Relaxed point defects in Ba7Bi4O (C2/m)

Each is one defect in a periodic cell, named by the atoms that it adds and removes. Nearby atoms may have rearranged, and its site needn't be the most stable one. Unless it was free, the lattice is the bulk crystal's, which may come from another functional.

Ba in place of one O atom (Ba29Bi16O3, charge +4), relaxed in r2SCAN+rVV10:
48
Lattice="0 -11.6177 0 -7.7276 0 9.8146 -10.5777 0 -9.9376" pbc="T T T"
Ba -11.149 -2.906 -7.347
Ba -11.161 -8.719 -6.881
Bi -9.105 -11.573 -6.553
Bi -9.109 -5.848 -6.559
Ba -7.489 -2.904 -5.408
Ba -7.413 -8.705 -5.34
Ba -12.251 -5.763 -4.562
Ba -12.249 -0.049 -4.565
Bi -10.613 -2.904 -3.456
Bi -10.586 -8.713 -3.396
Ba -8.603 -5.806 -2.47
Ba -8.596 0 -2.473
Bi -15.171 -5.803 -2.248
Bi -6.15 -2.908 -2.181
Bi -15.163 0 -2.245
Bi -5.847 -8.718 -2.062
Ba -13.338 -8.707 -1.426
Ba -4.389 -5.621 -1.412
Ba -13.346 -2.904 -1.408
Ba -4.39 -0.193 -1.415
Ba -2.37 -8.723 -0.876
O -9.135 -11.597 -0.082
Ba -9.121 -8.712 -0.087
O -9.138 -5.833 -0.079
O -18.165 -2.905 -0.075
Ba -9.153 -2.902 -0.07
Ba -18.111 -5.407 -0.049
Ba -18.102 -0.403 -0.046
Ba -14.038 -11.616 1.301
Ba -14.042 -5.809 1.295
Ba -4.859 -2.901 1.38
Ba -5.119 -8.715 1.507
Bi -3.014 -11.484 1.959
Bi -12.25 -8.71 1.978
Bi -3.025 -5.938 1.958
Bi -12.234 -2.905 2.094
Ba -9.789 -0.009 2.249
Ba -9.79 -5.798 2.252
Bi -7.705 -2.901 3.322
Bi -7.792 -8.713 3.382
Ba -6.117 -5.722 4.428
Ba -6.12 -0.08 4.434
Ba -10.833 -8.721 5.109
Ba -10.696 -2.909 5.291
Bi -9.136 -11.441 6.7
Bi -9.134 -5.991 6.698
Ba -6.676 -8.706 6.766
Ba -7.078 -2.903 7.298

Ba in place of one O atom (Ba29Bi16O3, charge +3, atomic moments summing to 0.3 μB), relaxed in r2SCAN+rVV10:
48
Lattice="0 -11.6177 0 -7.7276 0 9.8146 -10.5777 0 -9.9376" pbc="T T T"
Ba -11.128 -2.9 -7.377
Ba -11.071 -8.72 -7.05
Bi -9.081 -11.605 -6.534
Bi -9.089 -5.816 -6.535
Ba -7.481 -2.903 -5.381
Ba -7.429 -8.706 -5.332
Ba -12.241 -5.781 -4.603
Ba -12.235 -0.034 -4.597
Bi -10.614 -2.907 -3.45
Bi -10.602 -8.712 -3.44
Ba -8.618 -5.802 -2.471
Ba -8.613 -0.002 -2.473
Bi -15.143 -5.784 -2.266
Bi -15.133 -0.021 -2.264
Bi -6.153 -2.906 -2.156
Bi -5.903 -8.726 -2.079
Ba -13.329 -8.707 -1.436
Ba -4.407 -5.645 -1.425
Ba -13.333 -2.905 -1.416
Ba -4.393 -0.173 -1.418
Ba -2.31 -8.709 -0.821
O -9.148 -11.594 -0.076
Ba -9.131 -8.712 -0.08
O -9.148 -5.837 -0.076
Ba -18.104 -5.45 -0.055
O -18.149 -2.902 -0.082
Ba -9.149 -2.9 -0.083
Ba -18.088 -0.353 -0.059
Ba -14.046 -11.615 1.292
Ba -14.057 -5.813 1.287
Ba -4.846 -2.904 1.388
Ba -5.139 -8.719 1.504
Bi -3.029 -11.488 1.962
Bi -12.26 -8.708 1.984
Bi -3.04 -5.94 1.954
Bi -12.24 -2.907 2.091
Ba -9.794 -11.616 2.26
Ba -9.795 -5.808 2.26
Bi -7.694 -2.9 3.314
Bi -7.799 -8.713 3.402
Ba -6.15 -5.753 4.458
Ba -6.145 -0.051 4.462
Ba -10.829 -8.721 5.127
Ba -10.688 -2.907 5.291
Bi -9.16 -11.472 6.671
Bi -9.161 -5.956 6.672
Ba -6.689 -8.711 6.97
Ba -7.074 -2.901 7.317

Ba in place of one Bi atom (Ba29Bi15O4, charge +1, atomic moments summing to 0.6 μB), loosely relaxed in r2SCAN+rVV10:
48
Lattice="0 -11.6177 0 -7.7276 0 9.8146 -10.5777 0 -9.9376" pbc="T T T"
Ba -11.211 -8.515 -7.703
Ba -11.212 -3.092 -7.7
Bi -9.165 -5.807 -6.674
Ba -9.863 -11.612 -5.864
Ba -7.194 -8.358 -5.334
Ba -7.197 -3.247 -5.338
Ba -12.133 -5.816 -4.663
Ba -12.848 -0.003 -4.269
Bi -10.52 -8.935 -3.656
Bi -10.522 -2.686 -3.664
Ba -8.484 -5.811 -2.463
Ba -8.323 -11.616 -2.316
Bi -15.036 -5.807 -2.252
Bi -5.992 -8.736 -2.035
Bi -5.991 -2.875 -2.038
Bi -15.334 -0.002 -1.994
Ba -13.278 -8.749 -1.454
Ba -4.184 -5.805 -1.494
Ba -4.153 -11.611 -1.383
Ba -13.269 -2.863 -1.447
Ba -9.112 -8.735 -0.081
O -9.213 -5.797 -0.149
Ba -9.118 -2.893 -0.072
O -9.102 0.001 -0.04
Ba -14.029 -5.812 1.297
Ba -4.853 -8.767 1.39
Ba -4.848 -2.865 1.393
Ba -14.378 -0.004 1.59
Bi -12.25 -8.786 1.929
Bi -12.247 -2.834 1.933
Bi -3.12 -5.818 2.058
Ba -9.797 -5.81 2.251
Ba -9.831 -0.009 2.287
Bi -2.857 -0.004 2.252
Bi -7.694 -8.711 3.232
Bi -7.687 -2.909 3.24
Ba -6.285 -11.615 4.524
Ba -6.101 -5.808 4.458
Ba -10.744 -8.643 5.192
Ba -10.743 -2.987 5.189
Bi -9.081 -5.81 6.413
Bi -9.23 -0.004 6.378
Ba -7.092 -8.707 7.364
Ba -7.098 -2.89 7.364
Ba -7.836 -11.584 9.632
O -7.79 -8.744 9.696
Ba -7.65 -5.787 9.655
O -7.788 -2.975 9.695

Ba in place of one Bi atom (Ba29Bi15O4, charge +3, atomic moments summing to 0.5 μB), relaxed in r2SCAN+rVV10:
48
Lattice="0 -11.6177 0 -7.7276 0 9.8146 -10.5777 0 -9.9376" pbc="T T T"
Ba -11.322 -8.462 -7.723
Ba -11.305 -3.139 -7.719
Bi -9.079 -5.814 -6.613
Ba -9.94 0 -5.859
Ba -7.266 -3.073 -5.36
Ba -7.25 -8.528 -5.331
Ba -12.131 -5.812 -4.668
Ba -12.918 -11.608 -4.274
Bi -10.534 -8.962 -3.713
Bi -10.541 -2.65 -3.723
Ba -8.514 -5.811 -2.441
Ba -8.345 -11.616 -2.287
Bi -15.03 -5.809 -2.302
Bi -5.991 -8.67 -2.092
Bi -5.991 -2.942 -2.106
Bi -15.327 0 -1.956
Ba -13.258 -8.722 -1.478
Ba -13.257 -2.891 -1.477
Ba -4.192 -11.614 -1.43
Ba -4.122 -5.804 -1.393
Ba -18.143 -5.79 -0.31
Ba -9.129 -8.729 -0.059
O -9.254 -5.804 -0.147
Ba -9.133 -2.899 -0.047
O -9.126 -0.006 -0.021
Ba -14.05 -5.812 1.199
Ba -4.878 -8.773 1.369
Ba -4.877 -2.846 1.369
Ba -14.178 -0.015 1.463
Bi -12.267 -8.727 1.993
Bi -12.258 -2.899 1.992
Bi -3.133 -5.807 2.079
Bi -2.85 -0.002 2.239
Ba -9.758 -5.811 2.272
Ba -9.798 -0.01 2.33
Bi -7.687 -8.721 3.232
Bi -7.684 -2.902 3.237
Ba -6.265 -11.616 4.524
Ba -6.11 -5.81 4.458
Ba -10.682 -8.698 5.226
Ba -10.684 -2.932 5.224
Bi -9.106 -5.815 6.411
Bi -9.194 -0.004 6.414
Ba -7.076 -8.703 7.387
Ba -7.078 -2.905 7.374
Ba -7.846 -11.609 9.668
O -7.749 -8.739 9.737
O -7.757 -2.946 9.721

Ba in place of one Bi atom (Ba29Bi15O4, charge +5), relaxed in r2SCAN+rVV10:
48
Lattice="0 -11.6177 0 -7.7276 0 9.8146 -10.5777 0 -9.9376" pbc="T T T"
Ba -11.372 -8.429 -7.755
Ba -11.37 -3.178 -7.74
Bi -9.119 -5.809 -6.657
Ba -9.935 -11.595 -6.013
Ba -7.226 -8.324 -5.289
Ba -7.229 -3.279 -5.302
Ba -12.123 -5.814 -4.712
Ba -12.922 -11.614 -4.272
Bi -10.492 -2.576 -3.852
Bi -10.49 -9.031 -3.819
Bi -15 -5.81 -2.331
Ba -8.535 -5.812 -2.347
Ba -8.375 0 -2.225
Bi -6.024 -8.691 -2.059
Bi -6.016 -2.932 -2.068
Bi -15.324 -0.013 -1.942
Ba -13.206 -8.695 -1.521
Ba -13.19 -2.928 -1.53
Ba -4.124 -5.81 -1.392
Ba -4.194 0.001 -1.421
Ba -18.135 -5.792 -0.319
O -9.326 -5.811 -0.096
Ba -9.152 -8.749 0.006
Ba -9.149 -2.879 0.021
O -9.189 -0.001 0.019
Ba -14.069 -5.811 1.154
Ba -14.008 -0.011 1.269
Ba -4.897 -8.783 1.396
Ba -4.892 -2.837 1.39
Bi -12.313 -8.744 2.028
Bi -12.297 -2.882 2.028
Bi -3.157 -5.811 2.058
Ba -9.789 -5.807 2.332
Bi -2.786 0 2.258
Ba -9.797 -0.012 2.397
Bi -7.707 -8.718 3.27
Bi -7.699 -2.889 3.265
Ba -6.097 -5.8 4.437
Ba -6.247 -11.612 4.53
Ba -10.701 -8.705 5.276
Ba -10.688 -2.935 5.266
Bi -9.094 -5.824 6.408
Bi -9.18 -0.006 6.42
Ba -7.038 -8.694 7.384
Ba -7.048 -2.915 7.379
Ba -7.896 -11.61 9.586
O -7.72 -8.762 9.74
O -7.725 -2.895 9.739

Ba in place of one Bi atom (Ba29Bi15O4, charge -1), loosely relaxed in r2SCAN+rVV10:
48
Lattice="0 -11.6177 0 -7.7276 0 9.8146 -10.5777 0 -9.9376" pbc="T T T"
Ba -11.277 -8.557 -7.677
Ba -11.295 -3.068 -7.686
Bi -9.168 -5.802 -6.674
Ba -9.763 -11.614 -5.785
Ba -7.2 -8.436 -5.377
Ba -7.184 -3.144 -5.379
Ba -12.145 -5.804 -4.678
Ba -12.828 -0.085 -4.363
Bi -10.556 -8.904 -3.661
Bi -10.5 -2.733 -3.648
Ba -8.503 -5.804 -2.462
Ba -8.333 -11.6 -2.311
Bi -15.078 -5.843 -2.235
Bi -6.024 -8.701 -2.046
Bi -6.004 -2.898 -2.041
Bi -15.34 -0.001 -2.014
Ba -13.296 -8.767 -1.484
Ba -4.177 -5.798 -1.453
Ba -13.282 -2.896 -1.506
Ba -4.178 -11.604 -1.388
Ba -0.114 -11.604 -0.076
Ba -9.129 -8.712 -0.059
O -9.212 -5.791 -0.14
Ba -9.109 -2.895 -0.079
O -9.083 -11.608 -0.017
Ba -14.051 -5.809 1.269
Ba -4.907 -8.773 1.364
Ba -4.886 -2.859 1.383
Ba -14.182 -0.013 1.488
Bi -12.189 -8.726 1.909
Bi -12.18 -2.885 1.883
Bi -3.116 -5.829 2.041
Bi -2.943 -11.603 2.171
Ba -9.785 -5.813 2.274
Ba -9.801 -0.002 2.31
Bi -7.725 -2.914 3.236
Bi -7.699 -8.701 3.254
Ba -6.09 -5.779 4.482
Ba -6.233 -0.016 4.529
Ba -10.745 -8.675 5.207
Ba -10.734 -2.944 5.203
Bi -9.187 -11.614 6.413
Bi -9.101 -5.802 6.417
Ba -7.084 -8.693 7.397
Ba -7.077 -2.901 7.393
O -7.781 -8.722 9.727
Ba -7.667 -5.799 9.682
O -7.817 -2.947 9.716

Ba in place of one Bi atom (Ba29Bi15O4, charge -3), loosely relaxed in r2SCAN+rVV10:
48
Lattice="0 -11.6177 0 -7.7276 0 9.8146 -10.5777 0 -9.9376" pbc="T T T"
Ba -11.251 -8.594 -7.665
Ba -11.269 -3.069 -7.686
Bi -9.162 -5.819 -6.627
Ba -9.771 -11.599 -5.796
Ba -7.156 -8.436 -5.38
Ba -7.185 -3.139 -5.389
Ba -12.193 -5.841 -4.687
Ba -12.821 -11.595 -4.401
Bi -10.501 -8.88 -3.631
Bi -10.536 -2.728 -3.623
Ba -8.501 -5.805 -2.481
Ba -8.347 -11.596 -2.321
Bi -15.108 -5.81 -2.187
Bi -6.016 -8.688 -2.009
Bi -5.997 -2.894 -2.033
Bi -15.299 -0.037 -1.997
Ba -13.325 -8.76 -1.543
Ba -4.185 -5.793 -1.468
Ba -13.299 -2.886 -1.515
Ba -4.179 -11.592 -1.421
Ba -9.13 -8.706 -0.102
O -9.183 -5.78 -0.145
Ba -9.126 -2.906 -0.075
O -9.119 -11.599 -0.03
Ba -14.08 -5.773 1.277
Ba -4.893 -8.78 1.425
Ba -4.885 -2.863 1.414
Ba -14.229 0.001 1.55
Bi -12.221 -8.709 1.852
Bi -12.179 -2.872 1.892
Bi -3.117 -5.821 2.025
Bi -2.946 -0.014 2.134
Ba -9.797 -5.799 2.258
Ba -9.809 -0.014 2.3
Bi -7.738 -8.706 3.245
Bi -7.713 -2.924 3.261
Ba -6.202 -11.604 4.54
Ba -6.074 -5.823 4.502
Ba -10.76 -8.687 5.196
Ba -10.738 -2.939 5.194
Bi -9.177 -11.613 6.404
Bi -9.108 -5.818 6.412
Ba -7.054 -8.707 7.403
Ba -7.054 -2.911 7.396
Ba -7.771 -11.608 9.724
O -7.805 -8.762 9.72
Ba -7.681 -5.801 9.699
O -7.796 -3.007 9.713

Ba in place of one Bi atom (Ba29Bi15O4, charge +2, atomic moments summing to 0.9 μB), loosely relaxed in r2SCAN+rVV10:
48
Lattice="0 -11.6177 0 -7.7276 0 9.8146 -10.5777 0 -9.9376" pbc="T T T"
Ba -11.199 -8.498 -7.713
Ba -11.205 -3.101 -7.704
Bi -9.091 -5.804 -6.637
Ba -9.944 -11.611 -5.899
Ba -7.276 -8.493 -5.36
Ba -7.277 -3.112 -5.366
Ba -12.113 -5.818 -4.656
Ba -12.873 -0.001 -4.262
Bi -10.538 -2.678 -3.657
Bi -10.536 -8.941 -3.649
Ba -8.518 -5.807 -2.445
Bi -15.043 -5.809 -2.294
Ba -8.339 -0.002 -2.315
Bi -5.975 -8.68 -2.085
Bi -5.972 -2.935 -2.088
Bi -15.331 -0.002 -1.975
Ba -4.184 -11.615 -1.411
Ba -13.276 -8.748 -1.442
Ba -4.124 -5.806 -1.388
Ba -13.27 -2.867 -1.441
Ba -9.117 -8.735 -0.07
O -9.235 -5.799 -0.142
Ba -9.119 -2.892 -0.061
O -9.108 -0.001 -0.036
Ba -14.051 -5.809 1.2
Ba -4.842 -8.766 1.384
Ba -4.841 -2.861 1.384
Ba -14.375 -0.006 1.569
Bi -12.267 -8.737 1.986
Bi -12.262 -2.881 1.987
Bi -3.092 -5.813 2.09
Bi -2.862 -0.002 2.241
Ba -9.768 -5.812 2.263
Ba -9.835 -0.006 2.297
Bi -7.679 -8.72 3.224
Bi -7.677 -2.9 3.23
Ba -6.103 -5.81 4.448
Ba -6.262 -11.614 4.516
Ba -10.697 -8.706 5.214
Ba -10.696 -2.921 5.212
Bi -9.122 -5.812 6.388
Bi -9.198 -0.002 6.405
Ba -7.077 -8.7 7.363
Ba -7.076 -2.895 7.357
Ba -7.844 -11.587 9.649
Ba -7.634 -5.777 9.639
O -7.784 -8.753 9.692
O -7.782 -2.992 9.687

Ba in place of one Bi atom (Ba29Bi15O4, charge +4, atomic moments summing to 0.3 μB), loosely relaxed in r2SCAN+rVV10:
48
Lattice="0 -11.6177 0 -7.7276 0 9.8146 -10.5777 0 -9.9376" pbc="T T T"
Ba -11.359 -8.415 -7.737
Ba -11.36 -3.192 -7.719
Bi -9.094 -5.812 -6.633
Ba -10.034 -11.604 -5.966
Ba -7.261 -3.149 -5.359
Ba -7.255 -8.463 -5.349
Ba -12.128 -5.816 -4.689
Ba -12.959 -11.609 -4.262
Bi -10.531 -9.008 -3.768
Bi -10.539 -2.604 -3.791
Ba -8.523 -5.812 -2.41
Bi -15.014 -5.81 -2.313
Ba -8.377 -0.002 -2.268
Bi -6.011 -8.691 -2.103
Bi -6.013 -2.925 -2.107
Bi -15.323 -0.003 -1.911
Ba -13.231 -8.707 -1.483
Ba -13.226 -2.911 -1.492
Ba -4.2 -11.614 -1.43
Ba -4.139 -5.806 -1.398
Ba -18.122 -5.779 -0.299
O -9.279 -5.807 -0.136
Ba -9.137 -8.748 -0.029
Ba -9.141 -2.883 -0.022
O -9.163 -0.003 -0.009
Ba -14.043 -5.813 1.188
Ba -4.891 -8.782 1.368
Ba -4.895 -2.84 1.368
Ba -14.001 -0.009 1.367
Bi -12.255 -8.715 2.01
Bi -12.249 -2.911 2.011
Bi -3.165 -5.808 2.062
Bi -2.82 -0.003 2.249
Ba -9.751 -5.812 2.287
Ba -9.77 -0.009 2.371
Bi -7.685 -8.73 3.252
Bi -7.683 -2.892 3.255
Ba -6.255 -11.615 4.543
Ba -6.109 -5.809 4.454
Ba -10.679 -2.941 5.246
Ba -10.675 -8.687 5.253
Bi -9.091 -5.811 6.437
Bi -9.186 -0.004 6.432
Ba -7.058 -8.707 7.398
Ba -7.061 -2.894 7.39
Ba -7.878 -11.607 9.617
O -7.725 -8.779 9.757
O -7.723 -2.906 9.756
